Relaxed structures from a DFT study of the gas-phase abstraction TaI5 + CH3 → TaI4 + CH3I

They can include metastable forms and fragments. Learned potentials proposed many of the starting structures.

A free molecule (4 I and 1 Ta atoms, doublet), relaxed in ωB97X-D3(BJ):
5
pbc="F F F"
Ta 0 -0.002 -0.004
I -1.301 2.068 0.846
I -1.548 -1.227 -1.68
I 2.217 0.708 -1.137
I 0.631 -1.547 1.976

The products' complex (1 C, 3 H, 5 I and 1 Ta atoms, doublet), relaxed in ωB97X-D3(BJ):
10
pbc="F F F"
Ta 0.242 1.664 -0.295
I -1.426 0.742 -2.099
I 2.733 2.137 -1.021
I 1.335 -0.974 -0.226
I -0.549 4.161 -0.42
I -0.279 1.329 2.254
C -0.32 -2.134 0.381
H -1.104 -1.995 -0.373
H -0.636 -1.752 1.358
H 0.004 -3.179 0.44
